Relaxed surfaces of CoPt2 (P-3m1)

Miller indices refer to the conventional cell with roughly a = 2.7 Å, c = 6.7 Å. A slab's termination, or an adsorbate's site, needn't be the most stable one. Unless it was free, the lattice is the bulk crystal's, which may come from another functional.

A (01-11) slab (10 Co and 20 Pt atoms), relaxed in r2SCAN:
30
Lattice="2.7147 0 0 0 14.1152 0 0 0 23.1712" pbc="T T F"
Pt 0 4.799 7.149
Pt 1.357 11.856 7.149
Co 0 0.013 7.247
Pt 1.357 2.232 7.157
Co 1.357 7.071 7.247
Pt 0 9.289 7.157
Co 1.357 0.792 9.36
Pt 0 3.01 9.41
Pt 1.357 5.606 9.356
Co 0 7.85 9.36
Pt 1.357 10.067 9.41
Pt 0 12.664 9.356
Co 0 1.566 11.586
Pt 1.357 3.791 11.621
Pt 0 6.399 11.55
Co 1.357 8.624 11.586
Pt 0 10.848 11.621
Pt 1.357 13.457 11.55
Pt 0 0.123 13.761
Co 1.357 2.34 13.811
Pt 0 4.584 13.815
Pt 1.357 7.18 13.761
Co 0 9.398 13.811
Pt 1.357 11.642 13.815
Co 0 3.119 15.925
Co 1.357 10.177 15.925
Pt 1.357 0.901 16.014
Pt 1.357 5.392 16.022
Pt 0 7.959 16.014
Pt 0 12.449 16.022

A (0001) slab (2 Co and 4 Pt atoms), relaxed in r2SCAN:
6
Lattice="2.7147 0 0 -1.3574 2.351 0 0 0 25.0579" pbc="T T F"
Pt 1.357 0.784 7.106
Co 0 0 9.19
Pt 0 1.567 11.288
Pt 1.357 0.784 13.77
Co 0 0 15.868
Pt 0 1.567 17.952

A (20-21) slab (20 Co and 40 Pt atoms, net moment 0.6 μB), relaxed in r2SCAN:
60
Lattice="2.7147 0 0 0 27.0301 0 0 0 25.8399" pbc="T T F"
Pt 1.357 4.741 7.276
Co 1.357 13.607 7.543
Pt 0 26.797 7.519
Pt 1.357 24.53 7.999
Pt 1.357 2.025 8.169
Pt 1.357 11.257 8.301
Pt 0 15.584 8.326
Co 0 6.534 8.464
Co 1.357 20.277 8.992
Pt 0 22.409 9.126
Pt 1.357 8.534 9.288
Pt 0 4.16 9.518
Co 0 13.114 9.538
Pt 1.357 17.734 9.465
Co 1.357 26.68 9.644
Pt 0 1.581 10.63
Co 1.357 6.145 10.606
Pt 0 10.722 10.583
Pt 1.357 15.06 10.656
Pt 1.357 24.345 10.652
Co 0 19.49 10.784
Pt 1.357 21.572 11.499
Pt 0 8.063 11.671
Co 1.357 12.674 11.744
Pt 1.357 3.816 11.841
Co 0 26.258 11.808
Pt 0 17.258 11.931
Pt 1.357 1.135 12.944
Co 0 5.735 12.92
Pt 1.357 10.335 12.896
Pt 0 14.591 12.921
Co 1.357 19.25 12.92
Pt 0 23.909 12.919
Pt 0 21.242 13.909
Pt 1.357 7.654 13.998
Co 0 12.242 14.032
Co 1.357 25.826 14.096
Pt 0 3.407 14.169
Pt 1.357 16.929 14.341
Co 0 19.01 15.056
Co 1.357 5.326 15.234
Pt 0 9.889 15.21
Pt 1.357 14.155 15.188
Pt 1.357 23.44 15.183
Pt 0 0.748 15.257
Co 1.357 11.82 16.196
Pt 0 7.311 16.322
Co 0 25.386 16.301
Pt 1.357 20.766 16.374
Pt 1.357 2.936 16.552
Pt 0 16.091 16.714
Co 1.357 18.224 16.848
Co 0 4.936 17.376
Pt 1.357 0.213 17.539
Pt 0 22.916 17.514
Pt 1.357 9.445 17.671
Pt 1.357 13.97 17.841
Pt 0 11.703 18.321
Co 1.357 24.893 18.297
Pt 1.357 6.73 18.564

A (10-10) slab (20 Co and 40 Pt atoms), relaxed in r2SCAN:
60
Lattice="5.4295 0 0 0 13.309 0 0 0 25.9751" pbc="T T F"
Co 2.717 0.216 7.597
Co 0.003 6.871 7.597
Pt 4.09 2.262 7.945
Pt 1.375 8.917 7.945
Pt 1.343 2.262 7.951
Pt 4.058 8.916 7.951
Pt 0.001 4.605 8.576
Pt 2.716 4.596 8.634
Pt 0.001 11.25 8.634
Pt 2.716 11.259 8.576
Co 1.256 0.032 9.498
Co 4.18 0.033 9.49
Co 1.465 6.687 9.49
Co 3.971 6.686 9.498
Pt 2.717 2.096 10.29
Pt 5.429 2.147 10.301
Pt 0.002 8.75 10.29
Pt 2.714 8.801 10.301
Pt 1.356 4.589 11.006
Pt 4.073 4.592 11.003
Pt 1.358 11.246 11.003
Pt 4.071 11.243 11.006
Co 2.715 0.009 11.813
Co 5.426 0.014 11.803
Co 0.001 6.663 11.813
Co 2.711 6.668 11.803
Pt 1.358 2.092 12.626
Pt 4.07 2.093 12.62
Pt 1.356 8.747 12.62
Pt 4.073 8.746 12.626
Pt 5.428 4.563 13.349
Pt 2.714 11.217 13.349
Pt 2.717 4.562 13.355
Pt 0.002 11.216 13.355
Co 1.361 6.641 14.172
Co 4.071 6.646 14.162
Co 1.357 13.3 14.162
Co 4.076 13.295 14.172
Pt 0.001 2.066 14.969
Pt 2.714 2.063 14.972
Pt 2.716 8.72 14.969
Pt 5.429 8.717 14.972
Pt 1.358 4.508 15.675
Pt 4.07 4.559 15.686
Pt 1.355 11.213 15.686
Pt 4.073 11.162 15.675
Co 0.101 6.623 16.477
Co 2.607 6.622 16.485
Co 2.816 13.277 16.477
Co 5.322 13.276 16.485
Pt 4.071 2.059 17.341
Pt 1.356 8.713 17.341
Pt 1.356 2.049 17.399
Pt 4.071 8.704 17.399
Pt 0.014 4.393 18.024
Pt 2.697 4.392 18.03
Pt 2.729 11.047 18.024
Pt 5.412 11.047 18.03
Co 4.07 6.438 18.378
Co 1.355 13.093 18.378

A (10-10) slab (10 Co and 20 Pt atoms), relaxed in r2SCAN with the first 10 atoms held:
30
Lattice="2.7147 0 0 0 13.309 0 0 0 25.1915" pbc="T T F"
Pt 1.357 4.563 11.028
Pt 1.357 11.217 11.028
Co 0 0 11.812
Co 0 6.654 11.812
Pt 1.357 2.092 12.596
Pt 1.357 8.746 12.596
Pt 0 4.563 13.379
Pt 0 11.217 13.379
Co 1.357 0 14.163
Co 1.357 6.654 14.163
Co 0 0.136 7.524
Co 0 6.791 7.524
Pt 1.357 2.23 7.886
Pt 1.357 8.885 7.886
Pt 0 4.559 8.584
Pt 0 11.213 8.584
Co 1.357 0.012 9.548
Co 1.357 6.666 9.548
Pt 0 2.126 10.272
Pt 0 8.781 10.272
Pt 0 2.049 14.945
Pt 0 8.703 14.945
Pt 1.357 4.597 15.707
Pt 1.357 11.252 15.707
Co 0 6.627 16.669
Co 0 13.282 16.669
Pt 1.357 2.058 17.301
Pt 1.357 8.712 17.301
Pt 0 4.367 18.006
Pt 0 11.021 18.006

A (10-11) slab (20 Co and 40 Pt atoms), relaxed in r2SCAN:
60
Lattice="5.4295 0 0 0 14.1152 0 0 0 25.3037" pbc="T T F"
Co 5.414 6.25 7.6
Co 4.097 13.303 7.588
Pt 2.712 3.782 7.936
Pt 5.429 3.816 7.946
Pt 1.371 10.841 7.938
Pt 4.089 10.873 7.949
Pt 0.026 1.032 8.53
Pt 2.71 1.003 8.534
Pt 1.374 8.065 8.529
Pt 4.055 8.1 8.542
Co 1.45 5.5 9.309
Co 3.974 5.474 9.349
Co 0.106 12.543 9.33
Co 2.64 12.56 9.315
Pt 1.366 2.986 10.135
Pt 4.072 2.976 10.12
Pt 0.013 10.037 10.133
Pt 2.715 10.054 10.136
Pt 4.078 0.127 10.734
Pt 5.428 7.187 10.731
Pt 1.36 0.15 10.755
Pt 2.713 7.205 10.755
Co 5.41 4.707 11.532
Co 2.746 4.698 11.571
Co 1.341 11.761 11.566
Co 4.097 11.757 11.553
Pt 0.001 2.216 12.339
Pt 2.721 2.198 12.344
Pt 4.074 9.259 12.333
Pt 1.363 9.265 12.351
Pt 1.352 6.426 12.952
Pt 4.07 6.431 12.97
Pt 2.714 13.474 12.964
Pt 5.423 13.492 12.959
Co 1.374 3.93 13.738
Co 5.399 10.992 13.732
Co 4.048 3.934 13.751
Co 2.734 10.984 13.771
Pt 1.355 1.426 14.549
Pt 0.002 8.486 14.549
Pt 4.067 1.448 14.569
Pt 2.716 8.504 14.572
Pt 0 5.637 15.168
Pt 2.702 5.653 15.171
Pt 1.348 12.705 15.168
Pt 4.073 12.715 15.183
Co 0.075 3.131 15.987
Co 2.609 3.148 15.974
Co 1.264 10.191 15.995
Co 4.17 10.217 15.954
Pt 2.689 0.543 16.773
Pt 0.005 0.572 16.769
Pt 1.341 7.625 16.775
Pt 4.089 7.591 16.762
Pt 1.343 4.85 17.366
Pt 4.056 4.818 17.354
Pt 0.002 11.909 17.367
Pt 2.715 11.875 17.357
Co 4.048 2.387 17.715
Co 2.73 9.441 17.704

A (01-12) slab (12 Co and 24 Pt atoms), relaxed in r2SCAN:
36
Lattice="2.7147 0 0 0 16.2962 0 0 0 26.8745" pbc="T T F"
Pt 1.357 1.858 7.235
Co 0 16.061 7.691
Pt 1.357 13.978 8.353
Pt 0 3.455 8.972
Pt 0 11.62 9.049
Co 1.357 1.358 9.682
Co 1.357 9.57 9.729
Pt 0 7.421 10.175
Pt 0 15.471 10.206
Pt 1.357 4.941 10.777
Pt 1.357 12.991 11.014
Co 0 2.776 11.506
Co 0 10.871 11.592
Pt 1.357 0.557 12.1
Pt 1.357 8.729 12.145
Pt 0 6.222 12.775
Pt 0 14.346 12.911
Co 1.357 4.098 13.366
Co 1.357 12.19 13.508
Pt 0 1.942 13.963
Pt 0 10.067 14.099
Pt 1.357 7.559 14.729
Pt 1.357 15.731 14.773
Co 0 5.417 15.281
Co 0 13.512 15.368
Pt 1.357 3.297 15.86
Pt 1.357 11.347 16.097
Pt 0 0.817 16.667
Pt 0 8.867 16.699
Co 1.357 6.718 17.145
Co 1.357 14.93 17.192
Pt 0 4.668 17.825
Pt 0 12.833 17.902
Pt 1.357 2.311 18.521
Co 0 0.227 19.182
Pt 1.357 14.43 19.639

A (10-17) slab (24 Co and 48 Pt atoms), relaxed in r2SCAN:
72
Lattice="2.7147 0 0 0 35.5033 0 0 0 27.4991" pbc="T T F"
Pt 0.047 33.719 7.541
Pt 1.405 31.302 7.987
Pt 0.047 13.519 8.316
Co 1.405 0.238 8.441
Pt 0.047 29.037 8.732
Pt 1.405 11.12 8.897
Co 1.405 15.615 9.076
Pt 1.405 26.806 9.554
Co 1.405 33.29 9.613
Pt 0.047 2.054 9.808
Pt 0.047 8.943 9.845
Co 0.047 31.178 10.213
Co 1.405 13.152 10.393
Pt 0.047 17.432 10.424
Pt 0.047 24.602 10.439
Pt 1.405 6.791 10.75
Pt 1.405 0.023 10.935
Co 1.405 28.983 10.955
Co 0.047 11.121 11.154
Pt 1.405 22.425 11.329
Pt 0.047 4.624 11.555
Pt 1.405 15.452 11.595
Co 0.047 26.772 11.789
Pt 0.047 33.37 11.774
Co 1.405 8.932 12.137
Pt 0.047 20.248 12.147
Pt 1.405 2.482 12.453
Pt 0.047 13.33 12.529
Pt 1.405 31.155 12.451
Co 1.405 24.574 12.71
Co 0.047 6.811 13.024
Pt 1.405 18.083 13.015
Pt 0.047 28.956 13.177
Pt 0.047 0.326 13.442
Pt 1.405 11.139 13.398
Co 0.047 22.429 13.598
Co 1.405 4.658 13.859
Pt 1.405 26.762 14.013
Pt 0.047 15.949 14.061
Pt 1.405 33.635 14.278
Pt 0.047 9.005 14.444
Co 1.405 20.277 14.434
Co 0.047 2.513 14.746
Pt 1.405 13.758 14.929
Pt 0.047 24.606 15.002
Pt 0.047 31.436 15.004
Pt 1.405 6.84 15.31
Co 0.047 18.157 15.321
Co 1.405 0.315 15.666
Pt 1.405 29.221 15.681
Pt 0.047 11.637 15.864
Pt 1.405 22.465 15.902
Pt 0.047 4.662 16.128
Co 1.405 15.967 16.306
Pt 0.047 27.065 16.521
Co 0.047 33.608 16.5
Pt 0.047 20.298 16.708
Pt 1.405 2.485 17.017
Pt 1.405 9.657 17.035
Co 0.047 13.938 17.066
Co 1.405 31.413 17.242
Pt 1.405 18.145 17.613
Pt 1.405 25.033 17.647
Co 0.047 29.301 17.842
Pt 0.047 0.281 17.902
Co 0.047 11.474 18.383
Pt 0.047 15.969 18.562
Pt 1.405 33.554 18.723
Co 0.047 26.849 19.015
Pt 1.405 13.569 19.142
Pt 0.047 31.288 19.468
Pt 1.405 28.871 19.914

A (01-13) slab (14 Co and 28 Pt atoms), relaxed in r2SCAN:
42
Lattice="2.7147 0 0 0 19.3936 0 0 0 29.0945" pbc="T T F"
Pt 1.357 1.699 7.308
Co 0 19.182 8.264
Pt 0 3.575 8.722
Pt 1.357 17.237 9.26
Co 1.357 1.632 9.829
Pt 1.357 5.346 10.232
Pt 0 15.081 10.417
Pt 0 19.014 10.826
Co 0 3.362 11.302
Co 1.357 13.252 11.532
Pt 0 7.101 11.767
Pt 1.357 16.777 12.098
Pt 0 11.234 12.311
Pt 1.357 1.362 12.382
Co 1.357 5.137 12.817
Co 0 14.828 13.097
Pt 1.357 8.895 13.264
Pt 0 18.462 13.699
Pt 0 3.148 13.881
Pt 1.357 12.867 14.07
Co 0 6.944 14.402
Co 1.357 16.433 14.692
Pt 0 10.511 15.025
Pt 1.357 0.836 15.213
Pt 1.357 4.916 15.396
Pt 0 14.482 15.83
Co 1.357 8.549 15.998
Co 0 18.241 16.277
Pt 0 2.622 16.712
Pt 1.357 12.143 16.784
Pt 0 6.601 16.996
Pt 1.357 16.277 17.328
Co 0 10.126 17.563
Co 1.357 0.621 17.792
Pt 1.357 4.363 18.27
Pt 1.357 8.296 18.677
Pt 0 18.032 18.862
Co 0 2.352 19.265
Pt 0 6.141 19.834
Pt 1.357 0.41 20.372
Co 1.357 4.197 20.832
Pt 0 2.286 21.786

A (20-23) slab (20 Co and 40 Pt atoms, net moment 0.9 μB), relaxed in r2SCAN:
60
Lattice="5.4295 0 0 1.3574 15.0624 0 0 0 24.6067" pbc="T T F"
Pt 4.063 12.41 7.548
Co 6.763 14.963 7.549
Pt 1.345 12.49 7.571
Pt 4.055 9.531 7.855
Pt 1.343 9.596 7.871
Co 1.367 6.977 8.334
Co 4.083 6.977 8.323
Pt 1.364 4.51 8.531
Pt 4.081 4.51 8.526
Pt 1.361 1.594 8.736
Pt 4.048 1.603 8.731
Co 5.304 13.948 9.125
Co 2.809 13.966 9.121
Pt 5.416 11.344 9.626
Pt 2.71 11.36 9.622
Pt 2.708 8.469 9.922
Pt 5.425 8.466 9.921
Co 2.738 5.874 10.266
Co 5.447 5.877 10.27
Pt 2.711 3.316 10.561
Pt 5.424 3.318 10.559
Pt 2.713 0.397 10.795
Pt 5.427 0.364 10.761
Co 1.346 12.858 11.226
Co 4.083 12.863 11.227
Pt 1.356 10.292 11.738
Pt 4.062 10.273 11.744
Pt 4.075 7.348 11.974
Pt 1.362 7.353 11.975
Co 1.357 4.779 12.303
Co 4.072 4.779 12.303
Pt 1.352 2.205 12.631
Pt 4.069 2.21 12.633
Pt 2.716 14.328 12.869
Pt 5.44 14.347 12.863
Co 2.726 11.762 13.38
Co 5.419 11.757 13.379
Pt 2.717 9.194 13.845
Pt 5.431 9.161 13.811
Pt 2.72 6.24 14.047
Pt 5.433 6.242 14.046
Co 2.697 3.681 14.336
Co 5.406 3.684 14.341
Pt 2.719 1.092 14.686
Pt 5.436 1.089 14.685
Pt 1.362 13.26 14.984
Pt 4.085 13.276 14.981
Co 1.263 10.654 15.486
Co 4.198 10.672 15.481
Pt 1.353 7.964 15.87
Pt 4.096 7.955 15.876
Pt 1.351 5.048 16.076
Pt 4.064 5.048 16.081
Co 1.347 2.581 16.273
Co 4.061 2.581 16.284
Pt 2.729 15.024 16.736
Pt 4.089 0.027 16.752
Pt 2.727 12.13 17.036
Co 2.739 9.658 17.058
Pt 5.439 12.21 17.058

A (20-25) slab (12 Co and 24 Pt atoms), relaxed in r2SCAN:
36
Lattice="2.7147 0 0 1.3574 17.757 0 0 0 24.3315" pbc="T T F"
Co 1.445 0.052 7.095
Pt 1.436 15.59 7.208
Pt 2.79 2.298 7.525
Pt 2.794 5.603 7.963
Co 2.807 8.04 8.327
Pt 2.782 10.663 8.467
Pt 2.799 13.629 8.689
Co 2.784 16.142 9.243
Pt 1.439 0.992 9.424
Pt 1.428 3.932 9.607
Co 1.45 6.489 9.982
Pt 1.432 9.117 10.215
Pt 1.429 12.082 10.518
Co 1.448 14.597 10.784
Pt 1.436 17.199 11.13
Pt 2.783 2.476 11.472
Co 2.804 4.997 11.704
Pt 2.794 7.547 11.964
Pt 2.788 10.525 12.329
Co 2.779 13.075 12.588
Pt 2.8 15.596 12.821
Pt 1.432 0.873 13.163
Co 1.419 3.474 13.509
Pt 1.439 5.989 13.774
Pt 1.436 8.954 14.077
Co 1.419 11.582 14.311
Pt 1.44 14.139 14.686
Pt 1.43 17.08 14.868
Co 2.8 1.929 15.05
Pt 2.784 4.443 15.605
Pt 2.802 7.408 15.826
Co 2.776 10.031 15.966
Pt 2.789 12.468 16.33
Pt 2.793 15.773 16.767
Pt 1.432 2.481 17.085
Co 0.066 0.261 17.198
